Relaxed structures from a DFT study of the coincidence interface of Rh(111) with O-terminated α-quartz SiO2(0001)

They can include metastable forms and reference structures, such as a clean host or a free molecule. Learned potentials proposed many of the starting structures, and made any amorphous part.

A slab (O48Rh54Si20), relaxed in r2SCAN with the first 12 atoms held:
122
Lattice="9.4058 2.3273 0 -6.7184 6.982 0 0 0 30.5097" pbc="T T F"
Si 2.088 1.381 23.343
Si 6.791 2.545 23.343
Si -1.272 4.872 23.343
Si 3.431 6.036 23.343
O -1.445 3.425 23.982
O 3.257 4.589 23.982
O -4.805 6.916 23.982
O -0.102 8.08 23.982
O 1.886 2.464 24.51
O 6.589 3.627 24.51
O -1.473 5.955 24.51
O 3.229 7.118 24.51
Rh 0.472 1.477 6.548
Rh 3.159 6.127 6.546
Rh 1.801 8.445 6.542
Rh 3.145 1.469 6.56
Rh 5.831 1.47 6.562
Rh -3.57 3.8 6.57
Rh -0.892 3.806 6.559
Rh 1.81 3.788 6.558
Rh 4.501 3.804 6.583
Rh 7.171 3.784 6.554
Rh -4.909 6.134 6.564
Rh -2.223 6.13 6.556
Rh 0.462 6.125 6.559
Rh 1.799 0.709 8.74
Rh -2.229 3.01 8.714
Rh 0.471 3.019 8.696
Rh 3.139 3.027 8.739
Rh 5.844 3.02 8.738
Rh 8.529 3.013 8.667
Rh 4.487 5.348 8.737
Rh -3.582 5.351 8.717
Rh -0.875 5.35 8.706
Rh 1.821 5.354 8.692
Rh -2.232 7.685 8.698
Rh 0.479 7.682 8.728
Rh 3.149 7.674 8.701
Rh -2.224 4.587 10.837
Rh -0.882 6.911 10.843
Rh -0.879 2.205 10.854
Rh 7.171 2.233 10.924
Rh 4.478 2.253 10.87
Rh 0.48 4.581 10.85
Rh 3.132 4.568 10.93
Rh 5.823 4.561 10.911
Rh -6.243 6.879 10.881
Rh -3.579 6.9 10.88
Rh 1.804 6.909 10.917
Rh 4.491 6.893 10.91
Rh 1.802 2.246 10.976
Rh -0.862 3.77 12.877
Rh 5.814 1.495 13.048
Rh -3.539 3.808 13.028
Rh -2.205 6.115 12.973
Rh 3.137 6.13 13.033
Rh 0.461 1.418 13.052
Rh 3.145 1.481 13.071
Rh 4.426 3.832 13.138
Rh 7.118 3.801 13.076
Rh 0.457 6.178 13.051
Rh 1.828 8.435 13.086
Rh 1.769 3.823 13.187
Rh -4.851 6.08 13.171
O -0.192 0.265 14.688
O -2.229 8.083 14.684
O -2.927 3.881 15.022
O -0.046 6.092 15.032
O 4.319 3.697 15.243
Rh -0.773 4.058 15.231
O -4.472 6.009 15.184
O 1.279 4.012 15.293
Rh 6.287 4.242 15.537
Si 4.501 2.184 15.897
O -1.215 2.283 15.944
Si -0.245 0.975 16.137
Si -3.688 4.96 16.08
Si 1.042 5.447 16.1
O 6.056 2.4 16.469
O 2.33 6.28 16.532
O 1.161 1.517 16.636
O -2.439 5.525 16.943
O 4.859 6.304 17.035
O 3.638 1.755 17.161
O 8.467 2.381 17.267
O 0.128 5.106 17.405
Si 3.419 6.146 17.764
Si 2.199 1.475 17.876
Si 6.975 2.347 17.887
Si -1.364 5.028 18.074
O 3.275 4.701 18.441
O -1.595 3.499 18.472
O -4.6 7.006 18.554
O -0.066 7.936 18.565
O 6.623 3.597 18.826
O 3.223 7.288 18.855
O 1.878 2.613 18.955
O -1.523 5.968 19.34
Si -2.255 2.593 19.651
Si 2.494 3.937 19.669
Si -5.486 6.186 19.663
Si -0.874 7.346 19.866
O 0.024 0.076 20.244
O 1.294 4.845 20.234
O 4.669 1.363 20.269
O 5.933 5.732 20.299
O -1.167 2.258 20.767
O 3.518 3.577 20.847
O -4.5 5.713 20.82
O 0.173 7.075 21.035
Si -0.308 1.082 21.493
Si 4.361 2.366 21.529
Si -3.671 4.502 21.51
Si 1.028 5.791 21.553
O -2.277 5.079 22.049
O 1.062 1.665 22.077
O 5.761 2.891 22.094
O 2.441 6.325 22.069
O 3.547 1.57 22.643
O 8.25 2.669 22.621
O 0.211 4.996 22.667
O 4.917 6.15 22.695

A slab (O48Rh54Si20), relaxed in r2SCAN with the first 12 atoms held:
122
Lattice="9.4058 2.3273 0 -6.7184 6.982 0 0 0 30.5097" pbc="T T F"
Si 2.088 1.381 23.343
Si 6.791 2.545 23.343
Si -1.272 4.872 23.343
Si 3.431 6.036 23.343
O -1.445 3.425 23.982
O 3.257 4.589 23.982
O -4.805 6.916 23.982
O -0.102 8.08 23.982
O 1.886 2.464 24.51
O 6.589 3.627 24.51
O -1.473 5.955 24.51
O 3.229 7.118 24.51
Rh -0.171 1.948 6.616
Rh 2.505 1.926 6.61
Rh 5.201 1.931 6.603
Rh -1.533 4.26 6.606
Rh 1.168 4.262 6.619
Rh 3.848 4.267 6.625
Rh 6.539 4.251 6.594
Rh -5.554 6.59 6.613
Rh -2.864 6.587 6.608
Rh -0.18 6.577 6.615
Rh 2.512 6.59 6.604
Rh 5.194 6.583 6.612
Rh 1.153 8.918 6.601
Rh 3.848 1.154 8.738
Rh -2.869 3.476 8.75
Rh 2.5 8.142 8.741
Rh 1.163 1.16 8.773
Rh -0.164 3.487 8.775
Rh 2.5 3.483 8.789
Rh 5.2 3.473 8.755
Rh 7.891 3.481 8.755
Rh -4.222 5.814 8.781
Rh -1.516 5.803 8.763
Rh 1.166 5.804 8.78
Rh 3.834 5.813 8.77
Rh -0.17 8.129 8.771
Rh -0.173 0.382 10.938
Rh -1.532 2.704 10.907
Rh 3.856 2.692 10.915
Rh 6.556 2.663 10.945
Rh -2.867 5.028 10.892
Rh 5.184 5.012 10.897
Rh -1.505 7.34 10.916
Rh 3.856 7.353 10.945
Rh 1.155 2.691 11.006
Rh -0.181 5.019 10.982
Rh 2.513 5.014 10.984
Rh 1.167 7.344 10.951
Rh -4.22 7.353 10.954
Rh 5.22 1.923 13.034
Rh 6.511 4.221 12.988
Rh -2.875 6.551 13.029
Rh 5.175 6.582 13.046
Rh 2.513 1.927 13.084
Rh -1.551 4.292 13.078
Rh 1.178 4.273 13.149
Rh 2.544 6.583 13.065
Rh -0.255 2.018 13.182
Rh 3.843 4.239 13.205
Rh -5.556 6.637 13.171
Rh -0.126 6.614 13.235
Rh 1.224 8.945 13.154
O 4.384 1.519 14.846
O -3.325 3.918 14.838
O 2.627 9.01 14.854
O 1.338 4.385 15.093
O -1.034 2.121 15.245
O 0.113 6.767 15.298
O 4.266 4.057 15.399
Rh 6.312 4.371 15.425
Rh -1.935 6.658 15.485
O -3.906 6.349 15.779
Si -0.199 0.907 15.976
Si 4.429 2.586 16.089
Si 1.085 5.645 16.059
Si -3.583 4.837 16.197
O 1.164 1.556 16.529
O 2.451 6.373 16.54
O 6.013 2.654 16.583
O -2.006 4.955 16.7
O 4.954 6.351 17.248
O 3.588 1.972 17.286
O 8.442 2.622 17.269
O 0.406 5.104 17.429
Si 2.108 1.545 17.849
Si 3.43 6.188 17.83
Si 6.99 2.482 17.94
Si -1.043 4.841 18.055
O 3.276 4.734 18.485
O -0.041 8.022 18.529
O -1.303 3.373 18.599
O -4.654 7.085 18.554
O 1.743 2.669 18.932
O 3.197 7.336 18.914
O 6.628 3.646 18.975
O -1.481 5.972 19.095
Si 2.469 3.926 19.664
Si -5.516 6.261 19.679
Si -2.198 2.633 19.752
Si -0.866 7.323 19.766
O -0.016 0.154 20.248
O 4.655 1.281 20.244
O -3.409 3.56 20.236
O 1.283 4.824 20.263
O 3.513 3.503 20.804
O -4.518 5.809 20.841
O -1.237 2.3 20.974
O 0.148 7.027 20.959
Si 4.369 2.305 21.498
Si -3.679 4.584 21.5
Si -0.322 1.095 21.553
Si 1.019 5.793 21.555
O 1.063 1.675 22.091
O 5.769 2.844 22.069
O -2.28 5.133 22.059
O 2.421 6.34 22.082
O 3.548 1.546 22.636
O 4.9 6.168 22.643
O 8.273 2.625 22.668
O 0.21 5.006 22.678

A slab (O48Rh50Si20), relaxed in r2SCAN with the first 12 atoms held:
118
Lattice="9.4058 2.3273 0 -6.7184 6.982 0 0 0 30.5097" pbc="T T F"
Si 2.088 1.381 23.343
Si 6.791 2.545 23.343
Si -1.272 4.872 23.343
Si 3.431 6.036 23.343
O -1.445 3.425 23.982
O 3.257 4.589 23.982
O -4.805 6.916 23.982
O -0.102 8.08 23.982
O 1.886 2.464 24.51
O 6.589 3.627 24.51
O -1.473 5.955 24.51
O 3.229 7.118 24.51
Rh -0.139 1.232 7.12
Rh 2.536 1.24 7.116
Rh -1.494 3.575 7.126
Rh 1.187 3.569 7.126
Rh 3.868 3.558 7.147
Rh 6.565 3.566 7.117
Rh -5.535 5.88 7.101
Rh -2.813 5.897 7.111
Rh -0.162 5.886 7.138
Rh 2.531 5.906 7.136
Rh 5.234 5.883 7.124
Rh -1.491 8.239 7.12
Rh 1.213 8.231 7.128
Rh -4.174 5.122 9.225
Rh 1.178 0.459 9.269
Rh -0.15 2.779 9.281
Rh 2.52 2.785 9.296
Rh 5.234 2.797 9.291
Rh 7.914 2.809 9.27
Rh -1.488 5.116 9.304
Rh 1.193 5.108 9.274
Rh 3.89 5.129 9.274
Rh 6.56 5.128 9.278
Rh -2.836 7.449 9.253
Rh -0.143 7.461 9.253
Rh 2.545 7.459 9.291
Rh 3.89 2.019 11.4
Rh -4.197 6.651 11.389
Rh 1.186 6.68 11.418
Rh -1.503 2.008 11.452
Rh 1.173 1.975 11.495
Rh 6.595 2.051 11.498
Rh -2.849 4.321 11.48
Rh -0.181 4.332 11.504
Rh 2.49 4.339 11.451
Rh 5.197 4.376 11.47
Rh -1.49 6.659 11.45
Rh 3.896 6.672 11.475
Rh 2.517 9 11.523
Rh 5.217 1.292 13.532
Rh 2.601 5.93 13.516
Rh 2.63 1.229 13.573
Rh 1.158 3.312 13.626
Rh 3.798 3.625 13.567
Rh 6.402 3.654 13.633
Rh -2.83 5.823 13.556
Rh -5.502 5.902 13.579
Rh -1.55 3.512 13.667
Rh -0.213 5.905 13.658
Rh 1.15 8.315 13.728
O -0.254 2.493 14.947
O 1.277 5.027 14.864
O 2.627 9.119 14.901
O 6.439 5.242 15.019
O -4.143 5.298 15.017
O 4.071 1.047 15.171
O 0.208 7.194 15.361
O 3.581 3.612 15.522
Si -0.082 1.142 15.878
Si -3.491 4.149 15.986
Si 4.266 2.325 16.227
Si 1.033 6.029 16.177
O 5.806 2.695 16.518
O 1.331 1.391 16.597
O -2.239 4.913 16.654
O 2.451 6.513 16.718
O 8.244 3.119 17.014
O 4.927 5.972 17.135
O 0.249 5.184 17.269
O 3.657 1.771 17.598
Si 6.859 2.703 17.757
Si -1.222 4.961 17.92
Si 3.492 6.026 17.887
Si 2.143 1.391 18.013
O 3.136 4.567 18.436
O 0.092 8.234 18.47
O -4.681 6.903 18.621
O -1.296 3.55 18.657
O 6.54 3.812 18.871
O -1.498 6.19 18.904
O 1.666 2.509 19.064
O 3.382 7.088 19.075
Si -0.78 7.453 19.635
Si -2.202 2.705 19.711
Si 2.398 3.823 19.693
Si -5.515 6.124 19.777
O 4.745 1.351 20.237
O 9.365 2.36 20.267
O -3.413 3.598 20.273
O 1.246 4.763 20.282
O 3.482 3.495 20.83
O 0.211 7.033 20.823
O -1.239 2.237 20.895
O -4.541 5.825 21.005
Si -0.331 1.052 21.516
Si 4.378 2.314 21.499
Si 1.018 5.806 21.513
Si -3.677 4.575 21.556
O 1.044 1.643 22.09
O 5.752 2.88 22.106
O -2.273 5.133 22.076
O 2.429 6.33 22.071
O 3.544 1.532 22.621
O 8.265 2.623 22.668
O 0.201 5.076 22.677
O 4.923 6.131 22.698

A slab (O48Rh51Si20), relaxed in r2SCAN with the first 12 atoms held:
119
Lattice="9.4058 2.3273 0 -6.7184 6.982 0 0 0 30.5097" pbc="T T F"
Si 2.088 1.381 23.343
Si 6.791 2.545 23.343
Si -1.272 4.872 23.343
Si 3.431 6.036 23.343
O -1.445 3.425 23.982
O 3.257 4.589 23.982
O -4.805 6.916 23.982
O -0.102 8.08 23.982
O 1.886 2.464 24.51
O 6.589 3.627 24.51
O -1.473 5.955 24.51
O 3.229 7.118 24.51
Rh -1.135 2.095 7.049
Rh 1.56 2.111 7.017
Rh 4.261 2.112 7.033
Rh 6.931 2.113 7.028
Rh 0.244 4.437 7.032
Rh 2.92 4.437 7.033
Rh 5.6 4.43 7.026
Rh -2.459 4.453 7.037
Rh -3.803 6.785 7.018
Rh -1.122 6.757 7.016
Rh 1.588 6.759 7.017
Rh 4.25 6.75 7.019
Rh 2.901 9.078 7.01
Rh 0.216 5.998 9.149
Rh 0.239 1.332 9.17
Rh 2.921 1.336 9.181
Rh 4.267 3.642 9.211
Rh -1.11 3.662 9.164
Rh 1.571 3.651 9.181
Rh 6.936 3.652 9.207
Rh -5.148 6.005 9.157
Rh -2.456 5.999 9.184
Rh 2.92 5.987 9.195
Rh 5.603 5.985 9.157
Rh -1.138 8.321 9.192
Rh 1.57 8.324 9.159
Rh -2.497 2.867 11.336
Rh -3.816 5.214 11.291
Rh 1.583 5.197 11.328
Rh 0.212 7.536 11.309
Rh 2.909 7.514 11.348
Rh 1.567 0.564 11.378
Rh 2.922 2.843 11.375
Rh 0.205 2.89 11.364
Rh 8.265 2.871 11.35
Rh -1.105 5.217 11.39
Rh 4.235 5.165 11.351
Rh -2.469 7.532 11.428
Rh 5.595 2.853 11.464
Rh -2.459 4.469 13.436
Rh -1.149 2.14 13.495
Rh 1.545 2.053 13.512
Rh 0.185 4.403 13.493
Rh 5.635 4.378 13.53
Rh 1.607 6.744 13.466
Rh 4.223 6.748 13.471
Rh 2.887 9.069 13.459
Rh 6.985 2.123 13.625
Rh 2.892 4.387 13.602
Rh -3.904 6.75 13.567
Rh -1.266 6.78 13.552
O 4.274 3.609 14.869
O 5.663 6.139 14.887
O -1.224 8.325 14.853
O 0.357 6.147 15
O 1.598 3.959 15.143
O 1.959 8.985 15.204
O -1.293 2.236 15.452
O -4.197 6.278 15.485
Si 4.688 2.362 15.864
Si 1.18 5.251 16.11
Si -0.544 1.004 16.194
Si -3.663 4.909 16.154
O 0.981 1.456 16.466
O -2.145 5.079 16.634
O 2.428 6.109 16.641
O 3.512 1.659 16.697
O 5.755 2.996 16.874
O 0.291 4.758 17.333
O 4.902 6.54 17.313
Si 2.156 1.445 17.593
O 8.242 2.844 17.584
Si -1.22 4.736 17.926
Si 3.446 6.209 17.923
Si 6.735 2.601 18.106
O -4.65 7.048 18.434
O -1.551 3.286 18.511
O -0.193 8.039 18.485
O 3.442 4.786 18.641
O 2.012 2.645 18.653
O 3.091 7.401 18.931
O -1.439 5.848 19.056
O 6.452 3.577 19.341
Si 2.564 3.829 19.621
Si -5.531 6.325 19.625
Si -0.864 7.208 19.717
Si -2.289 2.648 19.822
O 0.03 0.281 20.22
O -3.455 3.626 20.306
O 1.319 4.628 20.253
O -2.065 8.07 20.328
O 3.518 3.338 20.801
O -4.542 5.884 20.813
O 0.238 6.911 20.834
O -1.209 2.421 20.984
Si -0.323 1.178 21.536
Si 4.388 2.178 21.511
Si -3.705 4.684 21.519
Si 1.049 5.671 21.489
O 1.068 1.722 22.111
O 5.752 2.789 22.088
O -2.299 5.207 22.092
O 2.434 6.242 22.054
O 8.258 2.679 22.633
O 0.198 4.972 22.649
O 3.568 1.481 22.692
O 4.9 6.267 22.687

A slab (O48Rh51Si20), relaxed in r2SCAN with the first 12 atoms held:
119
Lattice="9.4058 2.3273 0 -6.7184 6.982 0 0 0 30.5097" pbc="T T F"
Si 2.088 1.381 23.343
Si 6.791 2.545 23.343
Si -1.272 4.872 23.343
Si 3.431 6.036 23.343
O -1.445 3.425 23.982
O 3.257 4.589 23.982
O -4.805 6.916 23.982
O -0.102 8.08 23.982
O 1.886 2.464 24.51
O 6.589 3.627 24.51
O -1.473 5.955 24.51
O 3.229 7.118 24.51
Rh 1.836 2.194 7.025
Rh 4.539 2.192 7.035
Rh 7.212 2.196 7.036
Rh 0.509 4.512 7.036
Rh 3.189 4.533 7.043
Rh 5.873 4.525 7.041
Rh -6.223 6.846 7.026
Rh -0.86 6.832 7.024
Rh 4.527 6.841 7.039
Rh -3.532 6.871 7.028
Rh 1.864 6.85 7.033
Rh -0.857 2.183 7.067
Rh -2.197 4.537 7.053
Rh 0.492 6.085 9.15
Rh 0.507 1.417 9.199
Rh 3.198 1.432 9.175
Rh -3.545 3.738 9.19
Rh 1.844 3.749 9.173
Rh 4.534 3.737 9.208
Rh 7.199 3.735 9.212
Rh -0.85 3.759 9.188
Rh -4.875 6.084 9.184
Rh -2.192 6.089 9.2
Rh 3.198 6.07 9.226
Rh -0.866 8.403 9.192
Rh 1.844 8.399 9.169
Rh 0.474 2.966 11.328
Rh 8.563 2.96 11.319
Rh -3.539 5.303 11.337
Rh 1.845 5.286 11.335
Rh 0.476 7.629 11.31
Rh 1.865 0.655 11.375
Rh -2.245 2.949 11.357
Rh 5.846 2.943 11.445
Rh 3.19 2.952 11.378
Rh -0.86 5.306 11.384
Rh 4.499 5.284 11.448
Rh 3.192 7.6 11.379
Rh -2.2 7.619 11.453
Rh 0.453 4.481 13.442
Rh -0.887 2.227 13.497
Rh 1.782 2.191 13.474
Rh 7.326 2.202 13.513
Rh -2.147 4.528 13.465
Rh 1.816 6.848 13.464
Rh -6.221 6.885 13.464
Rh 5.864 4.336 13.568
Rh -0.835 6.899 13.579
Rh 4.485 6.883 13.609
Rh 3.096 4.505 13.651
Rh -3.554 6.924 13.67
O -2.122 7.871 14.829
O 4.432 3.54 14.884
O -3.415 3.71 14.87
O 1.649 4.256 15.149
O 0.549 6.66 15.14
O 2.096 9.097 15.136
O -4.492 5.887 15.31
O -1.114 2.337 15.459
Si 4.619 2.203 15.832
Si -3.638 4.761 16.148
Si 1.213 5.532 16.126
Si -0.411 1.071 16.178
O 1.123 1.47 16.481
O 6.031 2.479 16.548
O -2.229 5.291 16.677
O 2.509 6.243 16.727
O 3.553 1.892 16.99
O 0.252 4.977 17.27
O 5.007 6.299 17.299
O 8.364 2.871 17.553
Si 2.16 1.51 17.736
Si -1.23 4.898 17.917
Si 6.842 2.527 17.969
Si 3.541 6.134 17.973
O -1.53 3.418 18.445
O -4.6 7.058 18.478
O 3.39 4.691 18.628
O 0.002 8.055 18.619
O 1.838 2.636 18.836
O 6.381 3.681 18.993
O 3.285 7.317 19.005
O -1.439 5.96 19.091
Si -2.303 2.654 19.67
Si 2.485 3.857 19.693
Si -5.443 6.3 19.673
Si -0.845 7.296 19.782
O 0.062 0.19 20.243
O 4.656 1.231 20.273
O -3.458 3.596 20.264
O 1.277 4.751 20.263
O -1.239 2.31 20.82
O 3.446 3.413 20.89
O -4.446 5.904 20.862
O 0.143 6.97 20.993
Si -0.327 1.149 21.501
Si 4.364 2.242 21.524
Si -3.674 4.633 21.51
Si 1.021 5.73 21.549
O 1.042 1.723 22.111
O 5.743 2.826 22.094
O -2.26 5.145 22.063
O 2.424 6.291 22.075
O 8.247 2.688 22.62
O 3.562 1.475 22.673
O 0.224 4.964 22.701
O 4.901 6.231 22.665

A slab (O48Rh52Si20), relaxed in r2SCAN with the first 12 atoms held:
120
Lattice="9.4058 2.3273 0 -6.7184 6.982 0 0 0 30.5097" pbc="T T F"
Si 2.088 1.381 23.343
Si 6.791 2.545 23.343
Si -1.272 4.872 23.343
Si 3.431 6.036 23.343
O -1.445 3.425 23.982
O 3.257 4.589 23.982
O -4.805 6.916 23.982
O -0.102 8.08 23.982
O 1.886 2.464 24.51
O 6.589 3.627 24.51
O -1.473 5.955 24.51
O 3.229 7.118 24.51
Rh 0.079 1.916 6.877
Rh 2.745 1.903 6.877
Rh 5.442 1.907 6.874
Rh -3.969 4.245 6.885
Rh -1.293 4.247 6.886
Rh 1.403 4.235 6.874
Rh 6.773 4.238 6.864
Rh 4.1 4.258 6.891
Rh -5.308 6.572 6.882
Rh -2.628 6.565 6.881
Rh 0.056 6.553 6.891
Rh 2.757 6.571 6.878
Rh 1.406 8.904 6.864
Rh 4.099 1.147 9.003
Rh -2.634 3.455 9.034
Rh 0.071 3.473 9.02
Rh 2.753 3.476 9.033
Rh 5.448 3.465 9.029
Rh 8.126 3.461 9.008
Rh 1.412 5.791 9.027
Rh 0.068 8.126 9.036
Rh 2.74 8.121 9.012
Rh 1.409 1.141 9.051
Rh -3.975 5.79 9.059
Rh -1.273 5.795 9.051
Rh 4.097 5.785 9.051
Rh 0.086 0.342 11.199
Rh -1.272 2.68 11.152
Rh 1.417 2.671 11.235
Rh 4.094 2.685 11.169
Rh 6.796 2.688 11.249
Rh -2.625 5.021 11.186
Rh 0.049 4.983 11.244
Rh 2.743 4.996 11.244
Rh -3.986 7.331 11.212
Rh -1.304 7.319 11.207
Rh 1.387 7.32 11.196
Rh 4.096 7.316 11.215
Rh 5.447 4.996 11.28
Rh 0.052 1.947 13.335
Rh 5.463 1.903 13.32
Rh 2.747 1.922 13.362
Rh -4.04 4.204 13.363
Rh -1.317 4.241 13.366
Rh 1.377 4.23 13.374
Rh 6.79 4.179 13.421
Rh 2.728 6.532 13.352
Rh -2.613 6.555 13.373
Rh 0.056 6.554 13.38
Rh 1.386 8.849 13.353
Rh 4.074 4.22 13.456
Rh -5.391 6.62 13.459
O 4.206 1.404 14.842
O -2.728 3.613 14.901
O -3.967 5.754 14.909
O 2.702 8.705 15.023
O -0.978 1.758 15.065
O 1.178 4.183 15.285
O 0.086 6.621 15.319
O 3.98 3.93 15.402
Si -0.217 0.695 16.047
Si -3.385 4.66 16.019
Si 4.399 2.521 16.081
Si 0.983 5.549 16.158
O 2.394 6.244 16.535
O 1.143 1.369 16.573
O 5.928 2.624 16.558
O -2.23 5.352 16.859
O 4.938 6.285 16.954
O 3.561 1.906 17.291
O 8.353 2.534 17.316
O 0.266 5.1 17.524
Si 3.502 6.116 17.717
Si 2.109 1.519 17.883
Si 6.842 2.432 17.89
Si -1.232 4.928 18.081
O -1.515 3.398 18.47
O 3.347 4.698 18.464
O -0.129 7.971 18.531
O -4.599 7.079 18.62
O 3.331 7.284 18.8
O 1.719 2.689 18.912
O 6.558 3.578 18.98
O -1.51 5.908 19.311
Si 2.482 3.939 19.634
Si -2.238 2.581 19.682
Si -5.48 6.19 19.663
Si -0.886 7.313 19.816
O 1.324 4.868 20.246
O -0.001 0.039 20.258
O 4.641 1.28 20.297
O 5.977 5.794 20.293
O -1.166 2.263 20.827
O 3.488 3.505 20.812
O -4.521 5.735 20.856
O 0.17 7.074 20.997
Si -0.31 1.06 21.494
Si 4.357 2.327 21.512
Si -3.674 4.527 21.511
Si 1.025 5.81 21.543
O 1.065 1.639 22.079
O 5.75 2.872 22.097
O -2.292 5.109 22.079
O 2.427 6.349 22.094
O 8.256 2.658 22.646
O 3.554 1.573 22.674
O 0.207 5.012 22.664
O 4.915 6.143 22.689

A slab (O48Rh52Si20), relaxed in r2SCAN with the first 12 atoms held:
120
Lattice="9.4058 2.3273 0 -6.7184 6.982 0 0 0 30.5097" pbc="T T F"
Si 2.088 1.381 23.343
Si 6.791 2.545 23.343
Si -1.272 4.872 23.343
Si 3.431 6.036 23.343
O -1.445 3.425 23.982
O 3.257 4.589 23.982
O -4.805 6.916 23.982
O -0.102 8.08 23.982
O 1.886 2.464 24.51
O 6.589 3.627 24.51
O -1.473 5.955 24.51
O 3.229 7.118 24.51
Rh 4.634 2.763 6.848
Rh 5.959 5.085 6.847
Rh 0.586 0.426 6.861
Rh -0.752 2.777 6.878
Rh 1.926 2.758 6.852
Rh 7.302 2.762 6.852
Rh -4.795 5.081 6.863
Rh -2.096 5.091 6.866
Rh 0.578 5.086 6.862
Rh 3.267 5.095 6.862
Rh -3.444 7.424 6.85
Rh -0.758 7.41 6.864
Rh 1.927 7.414 6.862
Rh 0.597 1.977 9.02
Rh 3.282 1.984 8.977
Rh 5.956 1.98 9.022
Rh -3.448 4.309 9
Rh -0.759 4.315 9.045
Rh 1.928 4.307 9.004
Rh 4.63 4.316 8.998
Rh 7.3 4.31 9.011
Rh -4.779 6.639 9.014
Rh -2.107 6.639 9.02
Rh 0.574 6.634 9.019
Rh 3.282 6.635 9.034
Rh 1.928 8.966 8.989
Rh -0.755 1.196 11.148
Rh 3.288 3.53 11.134
Rh 1.909 5.859 11.149
Rh 1.961 1.188 11.212
Rh 4.635 1.198 11.212
Rh -2.101 3.513 11.178
Rh 0.603 3.497 11.195
Rh 5.976 3.526 11.227
Rh -3.459 5.838 11.192
Rh -0.786 5.846 11.248
Rh 4.597 5.843 11.23
Rh 0.553 8.185 11.178
Rh 3.24 8.166 11.179
Rh 0.61 0.442 13.29
Rh 4.62 2.851 13.322
Rh 0.569 5.017 13.283
Rh 1.876 7.413 13.316
Rh -0.718 2.746 13.373
Rh 1.983 2.729 13.367
Rh 7.334 2.8 13.372
Rh -2.131 4.983 13.385
Rh -4.863 5.128 13.354
Rh 3.2 5.137 13.395
Rh 5.916 5.079 13.372
Rh -3.412 7.391 13.355
Rh -0.783 7.423 13.595
O 8.832 2.478 14.879
O 3.558 2.85 15.046
O -2.976 3.808 14.979
O 1.721 4.809 14.959
O 0.647 7.169 15.04
O -2.16 7.459 15.098
O -0.702 2.684 15.328
O -4.858 5.575 15.287
Si 1.07 5.902 16.021
Si -0.346 1.292 16.072
Si 4.368 1.838 16.053
Si -3.849 4.628 16.128
O 5.74 2.554 16.519
O 1.162 1.423 16.604
O -0.132 5.235 16.832
O -2.723 5.392 16.968
O 2.212 6.461 16.973
O 4.761 5.958 17.109
O 8.17 3.061 17.276
O 3.586 1.429 17.381
Si 6.714 2.655 17.837
Si -1.402 5.024 17.83
Si 2.074 1.263 17.936
Si 3.387 5.958 17.972
O -1.479 3.514 18.394
O 3.122 4.448 18.436
O -4.845 6.775 18.53
O -0.003 8.199 18.55
O 6.341 3.804 18.899
O 1.757 2.371 19.06
O -1.346 6.033 19.059
O 3.355 6.948 19.228
Si -2.251 2.707 19.599
Si 2.401 3.72 19.703
Si -0.775 7.378 19.73
Si -5.563 6.053 19.795
O 4.705 1.24 20.296
O -3.377 3.632 20.268
O 1.248 4.677 20.285
O 2.62 9.276 20.31
O -1.178 2.244 20.704
O 3.482 3.436 20.852
O 0.252 7.011 20.901
O -4.509 5.857 20.983
Si -0.331 1.085 21.47
Si 4.377 2.263 21.519
Si -3.664 4.599 21.547
Si 1.034 5.734 21.516
O 1.051 1.654 22.071
O 5.752 2.848 22.099
O -2.267 5.158 22.085
O 2.439 6.276 22.065
O 3.56 1.512 22.672
O 8.248 2.725 22.658
O 0.212 5.018 22.687
O 4.923 6.159 22.689
